Relaxed structures from a DFT study of interstitial H in amorphous In-Ga oxide (In:Ga = 3:1)

They can include metastable forms and reference structures, such as a clean host or a free molecule. Learned potentials proposed many of the starting structures, and made any amorphous part.

A periodic cell (Ga18HIn54O108, charge +1), relaxed in r2SCAN:
181
Lattice="13.3577 0 0 0 13.3577 0 0 0 13.3577" pbc="T T T"
O 8.86 2.433 0.037
Ga 11.675 10.335 0.05
In 1.08 8.722 0.13
In 13.332 4.693 0.21
In 8.25 6.769 0.249
O 0.149 10.563 0.257
O 11.604 5.917 0.442
O 11.662 8.519 0.434
O 8.247 8.777 0.594
O 2.826 10.124 0.73
O 11.803 3.088 0.761
O 6.4 5.939 0.813
Ga 11.521 13.198 0.847
O 3.597 2.406 1.027
In 10.133 4.432 0.979
O 10.694 11.537 1.008
In 1.383 1.694 1.318
Ga 4.362 9.192 1.314
O 13.233 0.087 1.355
In 1.372 11.869 1.407
O 6.57 3.006 1.548
In 6.55 11.888 1.593
O 1.37 4.483 1.719
O 4.832 13.002 1.664
O 1.206 7.625 1.82
In 8.301 1.866 1.923
In 2.716 6.08 1.892
O 9.397 6.235 2.025
O 10.408 0.615 2.147
O 4.213 7.566 2.144
Ga 4.874 3.042 2.234
In 11.388 7.171 2.223
Ga 8.36 9.066 2.35
O 5.516 10.208 2.252
O 7.752 0.027 2.53
O 9.533 3.353 2.723
O 2.199 0.229 2.812
In 11.484 2.302 2.839
O 4.407 4.75 2.813
O 8.036 10.791 2.828
In 5.859 6.372 2.898
In 9.711 12.089 2.949
O 0.192 2.329 3.107
O 0.866 10.731 3.204
O 12.096 5.372 3.312
O 9.854 8.505 3.278
O 7.124 8.083 3.431
In 4.146 0.044 3.581
In 1.058 8.632 3.556
In 0.617 4.361 3.697
O 4.877 1.997 3.79
O 11.17 10.985 3.868
O 2.012 5.977 3.999
O 12.449 8.033 3.974
In 6.279 10.208 4.208
O 7.506 5.242 4.32
In 8.748 6.914 4.31
Ga 12.912 11.364 4.334
Ga 7.354 0.137 4.387
O 5.85 12.426 4.409
O 12.898 13.157 4.493
In 1.277 1.013 4.578
O 7.518 1.996 4.692
O 10.743 2.243 4.794
O 2.186 3.113 4.797
In 8.997 3.59 4.893
In 3.519 4.829 4.857
O 4.329 9.958 4.88
O 8.85 12.605 4.881
O 4.895 6.567 4.961
In 10.938 9.272 5.043
Ga 5.818 2.443 5.35
In 12.137 6.256 5.274
O 1.93 8.655 5.34
O 3.073 13.307 5.548
O 10.369 7.324 5.686
O 13.211 4.53 5.847
In 11.653 0.756 5.862
O 10.388 4.805 5.937
In 3.847 8.117 5.852
O 7.534 10.185 5.86
O 12.748 10.314 5.92
O 5.078 3.968 5.954
In 3.775 11.356 6.218
In 6.338 5.646 6.335
O 0.339 1.489 6.433
O 7.802 7.204 6.444
Ga 8.871 11.525 6.399
O 5.682 1.242 6.726
In 1.426 3.29 6.774
O 10.032 10.078 6.81
O 10.557 12.679 6.884
O 7.961 4.385 6.976
In 0.856 9.225 7.03
O 2.497 5.129 7.117
Ga 7.166 8.85 7.078
In 11.714 3.797 7.222
O 13.223 7.247 7.154
O 5.322 8.811 7.228
In 9.448 6.061 7.43
In 3.738 0.803 7.509
O 2.205 10.772 7.451
O 11.155 1.866 7.646
O 4.899 12.304 7.642
Ga 1.46 6.46 7.806
O 2.638 7.894 7.799
In 11.617 11.129 7.825
O 7.981 12.41 7.794
Ga 6.763 0.436 8.012
O 2.967 2.604 8.025
H 10.074 8.628 7.986
O 5.171 6.077 8.078
O 13.263 12.504 8.058
O 8.127 1.692 8.365
O 0.057 3.267 8.43
O 10.24 7.834 8.546
In 9.712 0.392 8.551
In 3.98 4.432 8.616
O 11.268 5.324 8.634
In 12.968 1.128 8.683
Ga 1.462 11.825 8.739
O 7.819 8.977 8.771
O 12.886 9.697 8.771
In 7.614 3.666 8.929
In 4.5 7.968 8.968
O 5.591 3.272 9.096
O 2.697 13.159 9.138
In 12.226 7.321 9.232
O 8.672 5.505 9.476
O 0.787 6.197 9.542
O 10.002 11.482 9.452
In 4.857 11.745 9.628
O 5.935 0.325 9.718
Ga 8.466 10.48 9.68
O 11.386 0.303 9.788
O 4.231 9.813 9.935
In 0.796 3.852 10.217
In 8.728 7.523 10.273
O 6.834 11.079 10.401
O 1.126 11.406 10.537
O 0.506 1.567 10.597
O 2.703 4.47 10.558
In 10.485 4.766 10.617
Ga 13.091 10.172 10.644
O 4.13 6.872 10.67
In 5.505 2.188 10.833
O 10.489 2.741 10.905
O 7.617 2.902 10.99
O 12.667 8.433 11.042
O 8.988 0.108 11.13
O 10.704 6.759 11.105
Ga 10.745 12.521 11.056
In 2.087 0.162 11.175
O 8.883 9.41 11.17
In 2.127 6.633 11.255
O 12.559 4.26 11.479
In 7.046 12.819 11.537
O 3.557 1.742 11.568
Ga 9.058 1.894 11.64
O 11.668 10.993 11.63
O 4.01 12.154 11.608
O 2.018 8.715 11.673
O 7.142 7.303 11.75
In 3.521 10.098 11.891
In 12.291 2.165 12.036
O 5.28 4.125 12.108
In 7.087 9.509 12.29
In 5.197 6.461 12.416
Ga 11.987 7.247 12.399
O 11.313 0.39 12.487
O 6.145 1.021 12.543
In 3.2 3.649 12.59
O 0.464 6.602 12.622
O 8.903 5.009 12.709
O 1.086 2.9 12.927
O 5.074 8.907 12.916
In 7.119 3.804 13.019
O 3.213 5.784 13.131
O 7.158 11.452 13.088
In 4.229 0.486 13.263
O 2.142 13.348 13.324

A periodic cell (Ga18HIn54O108, charge +1), relaxed in r2SCAN:
181
Lattice="13.3577 0 0 0 13.3577 0 0 0 13.3577" pbc="T T T"
O 8.754 2.278 0.045
In 8.314 6.78 0.048
In 0.972 8.721 0.145
Ga 11.69 10.377 0.092
In 13.289 4.698 0.193
O 0.145 10.617 0.297
O 11.722 8.548 0.448
O 11.592 5.926 0.476
O 8.298 8.796 0.473
O 6.406 6.11 0.732
O 2.773 10.053 0.661
O 11.731 3.108 0.787
Ga 11.495 13.218 0.89
In 10.086 4.456 1.018
O 10.658 11.554 1.014
O 3.569 2.455 1.056
In 1.344 1.708 1.344
Ga 4.338 9.185 1.266
O 13.201 0.094 1.423
In 1.358 11.921 1.432
O 6.533 3.048 1.573
In 6.5 11.912 1.583
O 1.344 4.513 1.687
O 4.837 13.107 1.705
O 1.177 7.652 1.836
In 2.686 6.118 1.891
In 8.23 1.879 1.998
O 9.378 6.293 1.979
O 10.375 0.614 2.188
In 11.41 7.206 2.223
O 4.179 7.609 2.174
Ga 8.384 9.046 2.249
O 5.466 10.231 2.203
Ga 4.855 3.063 2.298
O 7.736 13.345 2.529
O 2.208 0.291 2.842
In 11.439 2.301 2.85
O 9.498 3.368 2.757
O 4.38 4.803 2.775
In 5.865 6.409 2.825
O 8.017 10.758 2.773
In 9.663 12.084 2.957
O 0.142 2.339 3.106
O 9.871 8.527 3.235
O 0.887 10.808 3.23
O 12.077 5.441 3.345
O 7.149 8.098 3.363
In 1.108 8.726 3.532
In 4.17 0.203 3.634
In 0.565 4.354 3.656
O 4.914 2.139 3.92
O 12.493 8.127 3.941
O 11.161 11.009 3.86
O 1.935 5.977 3.99
In 6.3 10.148 4.139
O 7.436 5.3 4.243
In 8.794 6.868 4.192
Ga 7.286 0.108 4.383
Ga 12.892 11.396 4.351
O 5.793 12.394 4.427
O 7.523 1.944 4.534
O 12.863 13.185 4.512
In 1.245 1.024 4.588
O 10.765 2.281 4.832
O 2.11 3.128 4.766
In 3.473 4.831 4.778
In 8.961 3.51 4.927
O 4.882 6.568 4.916
O 4.366 9.943 4.873
O 8.79 12.595 4.906
In 10.934 9.275 5.018
In 12.348 6.391 5.248
O 1.964 8.642 5.316
Ga 6.05 2.613 5.578
O 10.446 7.246 5.585
O 3.091 13.321 5.565
O 13.098 4.524 5.842
In 3.885 8.122 5.844
O 7.555 10.125 5.801
In 11.624 0.76 5.902
O 12.769 10.325 5.921
O 4.877 3.992 6.049
O 10.073 4.705 6.219
In 6.355 5.653 6.221
In 3.899 11.393 6.186
Ga 8.887 11.483 6.373
O 0.333 1.48 6.456
O 7.846 7.152 6.454
O 7.419 3.77 6.577
O 5.739 1.196 6.714
In 1.358 3.322 6.742
O 10.061 10.092 6.74
O 10.525 12.677 6.923
O 2.454 5.156 7.032
In 0.939 9.294 6.998
O 13.292 7.289 7.07
Ga 7.196 8.822 7.051
O 5.352 8.819 7.228
In 11.644 3.833 7.271
O 2.284 10.844 7.416
In 3.756 0.824 7.464
In 9.614 6.325 7.456
O 11.16 1.867 7.695
O 4.995 12.32 7.671
Ga 1.513 6.506 7.792
O 2.688 7.929 7.774
In 11.619 11.059 7.849
O 7.926 12.1 7.914
Ga 6.716 0.23 8.013
O 2.929 2.607 7.968
O 5.228 6.113 8.02
O 13.248 12.488 8.034
In 4.139 4.343 8.161
O 8.124 1.48 8.285
O 0.043 3.29 8.414
In 9.794 0.369 8.636
In 13.008 1.133 8.674
O 11.39 5.363 8.735
O 10.27 7.854 8.694
Ga 1.468 11.854 8.713
In 7.64 3.495 8.758
O 7.774 9.048 8.768
O 13.035 9.663 8.784
O 5.599 3.217 9.025
In 4.522 7.987 8.965
In 12.261 7.396 9.096
O 2.746 13.166 9.12
O 8.672 5.317 9.233
Ga 8.347 10.716 9.392
O 10.058 11.516 9.44
O 0.806 6.287 9.496
In 4.769 11.786 9.678
O 5.94 0.293 9.758
O 11.471 0.332 9.863
O 4.145 9.845 9.924
In 0.728 3.926 10.193
In 8.779 7.622 10.154
O 6.803 11.063 10.447
O 1.108 11.489 10.521
O 0.526 1.608 10.578
In 10.416 4.805 10.6
O 4.045 7.052 10.736
Ga 13.315 9.987 10.711
In 5.447 2.213 10.795
O 2.533 4.561 10.781
O 7.601 2.825 10.906
O 10.471 2.765 10.935
O 12.381 8.362 10.978
O 9.024 0.081 11.097
O 8.969 9.616 11.054
Ga 10.839 12.499 11.084
In 2.064 0.178 11.18
In 2.059 6.663 11.261
H 9.875 9.865 11.312
O 12.504 4.321 11.491
O 10.269 6.715 11.495
O 1.638 8.938 11.513
In 7.056 12.865 11.546
O 3.519 1.771 11.582
Ga 9.05 1.875 11.636
O 7.186 7.467 11.586
O 11.644 10.881 11.629
O 3.934 12.165 11.644
In 3.391 10.1 11.859
In 12.286 2.175 12.023
O 5.247 4.151 12.094
In 7.031 9.579 12.232
In 5.168 6.496 12.404
Ga 11.867 7.233 12.399
O 11.358 0.369 12.513
O 6.098 1.066 12.531
In 3.15 3.691 12.627
O 0.415 6.672 12.627
O 8.783 4.869 12.781
O 5.024 8.933 12.859
O 0.978 2.858 12.964
In 7.058 3.664 12.987
O 7.15 11.486 13.086
O 3.202 5.875 13.163
In 4.197 0.543 13.289
O 2.118 0.017 13.355

A periodic cell (Ga18HIn54O108, charge +1), relaxed in HSE06:
181
Lattice="13.3577 0 0 0 13.3577 0 0 0 13.3577" pbc="T T T"
In 8.334 6.799 0.024
O 2.201 13.307 0.018
O 8.732 2.362 0.137
In 0.998 8.685 0.082
Ga 11.682 10.36 0.089
O 0.15 10.563 0.125
In 13.228 4.654 0.25
O 11.554 5.937 0.522
O 11.674 8.55 0.467
O 8.31 8.8 0.458
O 6.436 6.087 0.68
O 2.797 10.11 0.678
O 11.688 3.162 0.945
Ga 11.543 13.213 0.914
O 3.534 2.475 1.049
O 10.685 11.557 1.002
In 10.049 4.442 1.077
Ga 4.354 9.217 1.26
In 1.408 11.79 1.336
In 1.322 1.59 1.373
O 13.269 13.311 1.419
O 6.473 3.1 1.558
In 6.522 11.944 1.564
O 1.326 4.557 1.677
O 4.899 13.171 1.713
O 1.203 7.678 1.801
In 2.678 6.13 1.874
O 9.347 6.278 1.989
In 8.138 1.977 2.08
O 4.191 7.614 2.12
O 10.468 0.592 2.233
In 11.394 7.182 2.235
Ga 8.377 9.092 2.224
O 5.456 10.287 2.201
Ga 4.799 3.101 2.292
O 7.775 0.031 2.49
O 8.028 10.802 2.736
O 4.336 4.833 2.777
In 5.84 6.432 2.797
O 2.249 0.312 2.879
In 11.427 2.319 2.893
O 9.454 3.386 2.879
In 9.686 12.106 2.936
O 0.146 2.312 3.128
O 0.841 10.743 3.142
O 9.857 8.526 3.2
O 7.127 8.155 3.309
O 12.081 5.398 3.389
In 1.073 8.677 3.523
In 4.195 0.21 3.632
In 0.576 4.339 3.635
O 11.159 10.99 3.816
O 4.93 2.147 3.896
O 12.466 8.074 3.944
O 1.891 5.996 3.979
In 8.745 6.871 4.092
In 6.285 10.183 4.118
O 7.284 5.429 4.168
Ga 7.308 0.094 4.338
Ga 12.889 11.385 4.276
O 5.815 12.409 4.386
O 7.538 1.925 4.533
In 1.279 1.034 4.595
O 12.933 13.152 4.561
O 2.087 3.181 4.784
In 3.436 4.877 4.777
O 10.804 2.22 4.871
O 4.799 6.605 4.907
O 4.376 9.977 4.898
O 8.793 12.576 4.867
In 10.915 9.257 4.967
In 9.061 3.377 5.077
In 12.299 6.338 5.267
O 1.958 8.695 5.287
Ga 6.048 2.605 5.539
O 10.38 7.195 5.52
O 3.112 13.315 5.562
In 3.878 8.169 5.842
O 7.531 10.121 5.772
In 11.747 0.764 5.948
O 12.739 10.323 5.862
O 4.897 4.008 5.979
O 13.091 4.546 5.979
In 6.321 5.676 6.132
In 3.816 11.39 6.191
Ga 8.846 11.476 6.327
O 10.139 4.65 6.373
O 7.8 7.161 6.445
O 0.413 1.461 6.48
O 7.449 3.784 6.516
O 5.748 1.213 6.722
O 10.046 10.105 6.667
In 1.378 3.313 6.784
In 0.876 9.307 6.938
O 10.52 12.72 6.871
Ga 7.183 8.841 7.043
O 2.462 5.15 7.059
O 13.291 7.308 7.052
O 5.363 8.799 7.241
In 9.492 6.326 7.38
O 2.208 10.825 7.402
In 3.761 0.782 7.469
In 11.716 3.86 7.459
O 4.949 12.299 7.649
O 11.244 1.874 7.718
Ga 1.55 6.558 7.723
O 2.729 7.954 7.718
In 11.572 11.098 7.753
O 3.025 2.6 7.885
O 7.89 12.112 7.852
Ga 6.732 0.263 8.008
O 5.261 6.081 7.956
In 4.215 4.308 8.069
O 13.202 12.48 8.065
O 8.158 1.49 8.287
O 0.147 3.208 8.521
In 9.84 0.401 8.582
O 10.302 7.694 8.66
O 7.875 9.083 8.718
O 12.861 9.67 8.724
Ga 1.428 11.825 8.723
In 13.061 1.104 8.766
In 7.674 3.483 8.765
In 4.54 7.921 8.951
O 5.649 3.251 9.051
O 11.737 5.264 9.101
In 12.297 7.47 9.112
O 2.702 13.128 9.097
O 8.808 5.205 9.18
Ga 8.339 10.777 9.347
O 10.023 11.594 9.389
O 0.89 6.496 9.464
In 4.799 11.728 9.632
O 5.933 0.295 9.729
O 11.418 0.386 9.892
O 4.25 9.772 9.915
In 0.319 4.506 10.064
In 8.869 7.729 10.167
O 6.812 11.085 10.411
O 1.069 11.322 10.488
Ga 13.013 10.15 10.627
O 0.516 1.273 10.673
O 4.165 6.85 10.661
In 5.458 2.227 10.807
In 10.337 4.793 10.758
O 2.179 4.555 10.913
O 10.463 2.75 10.991
O 7.611 2.83 10.957
O 12.449 8.431 11.016
O 8.989 9.693 11.037
Ga 10.755 12.602 11.133
In 2.145 0.106 11.197
O 8.993 0.092 11.234
In 2.168 6.627 11.344
H 9.869 10.004 11.312
O 10.303 6.771 11.498
O 7.279 7.5 11.549
O 3.917 12.109 11.549
In 7.022 12.861 11.533
O 3.533 1.762 11.588
O 11.504 10.932 11.617
Ga 9.053 1.893 11.735
O 12.409 4.264 11.655
O 1.97 8.69 11.651
In 3.48 10.056 11.843
In 12.398 2.11 11.944
O 5.214 4.109 12.098
In 7.048 9.576 12.222
In 5.177 6.403 12.391
Ga 11.882 7.243 12.439
O 6.086 1.048 12.513
O 11.361 0.414 12.561
In 3.017 3.637 12.589
O 0.358 6.634 12.605
O 8.821 4.893 12.765
O 5.07 8.942 12.869
In 7.048 3.713 12.989
O 0.893 2.752 13.066
O 7.092 11.475 13.059
O 3.234 5.829 13.172
In 4.212 0.626 13.342

A periodic cell (Ga18HIn54O108, charge +1), relaxed in r2SCAN:
181
Lattice="13.3577 0 0 0 13.3577 0 0 0 13.3577" pbc="T T T"
O 8.818 2.306 0.005
Ga 11.684 10.357 0.025
In 13.327 4.712 0.186
In 8.214 6.737 0.216
In 1.005 8.735 0.169
O 11.723 8.535 0.411
O 0.134 10.6 0.358
O 11.611 5.925 0.455
O 8.22 8.751 0.567
O 11.791 3.087 0.743
O 2.788 10.057 0.674
O 6.342 6.001 0.828
Ga 11.493 13.203 0.828
O 3.588 2.427 1.016
In 10.137 4.457 1.015
O 10.672 11.537 0.984
In 1.375 1.745 1.311
Ga 4.348 9.185 1.286
O 13.193 0.153 1.357
In 1.33 11.937 1.444
O 6.566 2.995 1.552
In 6.533 11.893 1.578
O 1.351 4.476 1.707
O 4.819 13.015 1.661
O 1.171 7.608 1.831
In 8.301 1.848 1.925
In 2.701 6.078 1.891
O 9.395 6.264 2.025
O 10.383 0.604 2.141
Ga 4.868 3.053 2.23
In 11.397 7.194 2.219
O 4.173 7.587 2.164
O 5.495 10.211 2.227
Ga 8.365 9.053 2.316
O 7.736 0.012 2.543
O 9.534 3.34 2.717
O 2.186 0.254 2.812
In 11.48 2.273 2.831
O 4.394 4.756 2.81
O 8.028 10.779 2.801
In 5.835 6.396 2.89
In 9.7 12.075 2.946
O 0.181 2.342 3.108
O 0.882 10.767 3.233
O 12.082 5.384 3.311
O 9.859 8.525 3.262
O 7.124 8.092 3.423
In 1.052 8.661 3.545
In 4.142 0.062 3.578
In 0.601 4.366 3.693
O 4.868 2.014 3.79
O 11.171 10.993 3.873
O 2.002 5.962 3.993
O 12.448 8.049 3.968
In 6.304 10.192 4.179
O 7.51 5.237 4.317
In 8.751 6.907 4.276
Ga 7.35 0.124 4.4
Ga 12.908 11.38 4.355
O 5.837 12.421 4.427
O 12.881 13.175 4.49
In 1.266 1.024 4.583
O 7.517 1.988 4.68
O 10.729 2.232 4.788
O 2.176 3.105 4.796
In 8.991 3.586 4.899
In 3.512 4.824 4.853
O 4.361 9.966 4.871
O 8.849 12.59 4.894
O 4.898 6.565 4.959
In 10.94 9.273 5.044
Ga 5.826 2.451 5.346
In 12.132 6.26 5.267
O 1.953 8.649 5.308
O 3.091 13.322 5.548
O 10.357 7.32 5.666
O 13.2 4.528 5.848
In 3.869 8.135 5.831
O 7.562 10.171 5.844
In 11.627 0.75 5.873
O 12.761 10.317 5.925
O 5.069 3.969 5.962
O 10.385 4.8 5.957
In 3.87 11.388 6.207
In 6.328 5.646 6.34
O 0.323 1.495 6.437
O 7.789 7.196 6.443
Ga 8.903 11.504 6.413
O 5.69 1.248 6.718
In 1.412 3.296 6.77
O 10.068 10.059 6.834
O 10.569 12.655 6.911
O 7.941 4.358 6.951
In 0.913 9.258 6.998
O 2.511 5.132 7.072
O 13.243 7.253 7.079
Ga 7.17 8.851 7.07
In 11.712 3.799 7.237
O 5.324 8.829 7.23
In 9.422 6.057 7.422
O 2.272 10.806 7.411
In 3.749 0.828 7.494
O 11.142 1.867 7.658
Ga 1.481 6.469 7.749
O 4.979 12.328 7.651
O 2.647 7.909 7.763
O 7.996 12.341 7.832
In 11.656 11.107 7.874
Ga 6.741 0.356 7.994
O 2.945 2.613 8.032
H 10.051 8.623 8.001
O 13.295 12.501 8.023
O 5.155 6.095 8.106
O 8.108 1.638 8.319
O 0.056 3.271 8.438
O 10.227 7.818 8.544
In 9.703 0.364 8.581
In 3.972 4.43 8.594
O 11.285 5.353 8.645
In 12.97 1.12 8.665
Ga 1.498 11.839 8.705
O 7.817 8.974 8.763
O 13.028 9.68 8.766
In 7.616 3.614 8.898
In 4.479 7.996 8.964
O 5.581 3.272 9.079
In 12.257 7.33 9.09
O 2.752 13.164 9.116
O 8.663 5.472 9.443
O 0.802 6.229 9.479
O 10.037 11.424 9.468
In 4.821 11.769 9.647
O 5.94 0.317 9.726
Ga 8.447 10.485 9.674
O 11.413 0.26 9.764
O 4.142 9.845 9.92
In 0.823 3.793 10.236
In 8.7 7.514 10.277
O 6.803 11.076 10.397
O 2.702 4.511 10.54
O 1.169 11.468 10.51
O 0.5 1.561 10.592
In 10.482 4.767 10.598
O 4.019 7.037 10.735
Ga 13.326 10.001 10.69
In 5.479 2.171 10.801
O 10.49 2.736 10.891
O 12.459 8.342 10.923
O 7.615 2.853 10.954
Ga 10.828 12.44 11.024
O 9.009 0.071 11.051
In 2.074 0.137 11.169
In 2.035 6.691 11.213
O 8.84 9.415 11.168
O 10.452 6.695 11.309
O 12.56 4.277 11.457
O 1.664 8.936 11.537
In 7.063 12.825 11.527
O 3.533 1.752 11.554
Ga 9.068 1.848 11.605
O 11.812 10.942 11.603
O 3.968 12.162 11.627
O 7.091 7.286 11.727
In 3.416 10.104 11.866
In 12.271 2.166 12.034
O 5.273 4.143 12.094
In 7.047 9.511 12.276
In 5.16 6.462 12.413
Ga 11.903 7.244 12.365
O 11.317 0.358 12.452
O 6.121 1.026 12.526
In 3.2 3.672 12.572
O 0.439 6.654 12.605
O 8.827 4.92 12.798
O 1.086 2.933 12.893
O 5.022 8.927 12.874
In 7.1 3.697 12.991
O 3.173 5.808 13.12
O 7.153 11.459 13.078
O 2.117 0.018 13.338
In 4.209 0.495 13.257

A periodic cell (Ga18HIn54O108, charge +1), relaxed in HSE06:
181
Lattice="13.3577 0 0 0 13.3577 0 0 0 13.3577" pbc="T T T"
O 8.84 2.364 0.001
Ga 11.656 10.318 0.024
In 1.089 8.743 0.117
In 13.33 4.695 0.193
O 0.124 10.553 0.238
In 8.185 6.742 0.321
O 11.634 8.511 0.422
O 11.614 5.912 0.457
O 8.225 8.751 0.629
O 11.793 3.089 0.738
O 2.805 10.177 0.708
Ga 11.525 13.174 0.816
O 6.306 6.037 0.863
O 3.615 2.417 1.02
In 10.145 4.454 0.996
O 10.689 11.526 0.983
O 13.237 0.07 1.328
In 1.379 1.671 1.296
Ga 4.333 9.255 1.306
In 1.36 11.857 1.373
O 6.585 3.002 1.534
In 6.539 11.887 1.59
O 4.829 13.003 1.642
O 1.334 4.528 1.713
O 1.184 7.664 1.81
In 8.315 1.851 1.884
In 2.67 6.107 1.876
O 9.409 6.236 2.047
O 10.423 0.585 2.124
O 4.11 7.643 2.15
Ga 4.891 3.077 2.223
In 11.377 7.173 2.223
O 5.498 10.226 2.284
Ga 8.326 9.058 2.381
O 7.754 0.033 2.501
O 9.552 3.317 2.684
O 2.204 0.253 2.79
In 11.494 2.264 2.802
O 4.403 4.778 2.799
O 8.018 10.793 2.821
In 5.739 6.49 2.88
In 9.71 12.069 2.922
O 0.193 2.335 3.071
O 0.855 10.737 3.182
O 12.094 5.377 3.321
O 9.821 8.496 3.3
O 7.104 8.057 3.445
In 4.149 0.083 3.551
In 1.036 8.648 3.55
In 0.612 4.367 3.684
O 4.895 2.018 3.775
O 11.164 10.966 3.833
O 2.017 5.965 3.984
O 12.437 8.028 3.958
In 6.252 10.284 4.237
In 8.736 6.896 4.317
Ga 12.893 11.363 4.305
Ga 7.372 0.153 4.357
O 7.613 5.175 4.405
O 5.853 12.471 4.37
In 1.271 1.026 4.545
O 12.91 13.15 4.488
O 7.53 1.989 4.73
O 10.753 2.212 4.748
O 2.173 3.133 4.776
In 9.043 3.575 4.844
In 3.525 4.827 4.83
O 8.842 12.581 4.834
O 4.327 9.985 4.929
O 4.892 6.577 4.957
In 10.925 9.261 5.024
In 12.117 6.242 5.263
O 1.934 8.673 5.319
Ga 5.821 2.437 5.354
O 3.063 13.323 5.509
O 10.376 7.305 5.681
O 13.207 4.54 5.845
In 11.685 0.765 5.85
O 5.093 3.982 5.914
In 3.849 8.131 5.855
O 7.495 10.206 5.88
O 12.729 10.302 5.884
O 10.381 4.766 5.972
In 3.645 11.373 6.196
In 6.349 5.644 6.336
O 0.351 1.503 6.393
O 7.808 7.208 6.435
Ga 8.85 11.542 6.372
O 5.657 1.245 6.742
In 1.429 3.294 6.753
O 10.01 10.093 6.763
O 10.55 12.697 6.839
In 0.821 9.213 6.994
O 7.941 4.445 7.084
O 2.487 5.125 7.12
Ga 7.174 8.842 7.082
In 11.742 3.803 7.229
O 13.238 7.251 7.154
O 5.34 8.749 7.234
In 9.433 6.042 7.434
O 2.113 10.778 7.436
In 3.705 0.79 7.507
O 11.185 1.874 7.62
O 4.744 12.279 7.652
O 7.98 12.502 7.725
Ga 1.475 6.467 7.808
O 2.656 7.894 7.771
In 11.576 11.125 7.781
Ga 6.791 0.53 8.021
O 2.995 2.618 7.963
H 10.064 8.583 8.013
O 13.179 12.514 8.032
O 5.167 6.043 8.08
O 8.155 1.746 8.407
O 0.082 3.244 8.428
In 9.718 0.414 8.481
In 3.977 4.412 8.592
O 11.3 5.326 8.629
O 10.242 7.792 8.557
In 12.961 1.123 8.696
O 12.832 9.695 8.735
Ga 1.381 11.847 8.713
O 7.85 8.955 8.771
In 7.596 3.707 8.985
In 4.499 7.924 8.96
O 5.584 3.279 9.132
O 2.487 13.282 9.069
In 12.248 7.327 9.209
O 9.989 11.467 9.424
O 8.712 5.496 9.534
O 0.804 6.221 9.538
In 4.938 11.68 9.593
O 5.935 0.309 9.69
Ga 8.492 10.435 9.7
O 11.337 0.327 9.763
O 4.29 9.769 9.924
In 0.818 3.8 10.22
In 8.73 7.487 10.32
O 6.872 11.093 10.378
O 1.069 11.395 10.495
O 0.474 1.569 10.618
O 2.697 4.455 10.556
In 10.555 4.766 10.574
Ga 13.035 10.172 10.6
O 4.124 6.866 10.683
In 5.484 2.15 10.818
O 10.49 2.767 10.928
O 7.599 2.871 10.993
O 12.655 8.428 11.017
Ga 10.731 12.527 11.025
O 8.985 0.087 11.148
In 2.091 0.154 11.145
O 10.694 6.731 11.142
O 8.861 9.375 11.194
In 2.122 6.624 11.256
O 12.589 4.247 11.465
O 3.959 12.142 11.495
In 7.058 12.804 11.537
O 3.548 1.742 11.563
Ga 9.065 1.877 11.605
O 11.632 10.986 11.606
O 2.047 8.697 11.691
O 7.129 7.284 11.786
In 3.531 10.093 11.846
In 12.275 2.172 12.046
O 5.288 4.123 12.133
In 7.088 9.481 12.334
In 5.191 6.401 12.401
Ga 11.988 7.246 12.4
O 11.338 0.377 12.463
O 6.11 0.986 12.509
In 3.201 3.647 12.591
O 0.458 6.607 12.614
O 8.828 4.986 12.815
O 1.102 2.906 12.946
O 5.067 8.989 12.927
In 7.125 3.726 12.993
O 3.202 5.768 13.129
O 7.121 11.44 13.083
In 4.21 0.502 13.263
O 2.146 13.34 13.293
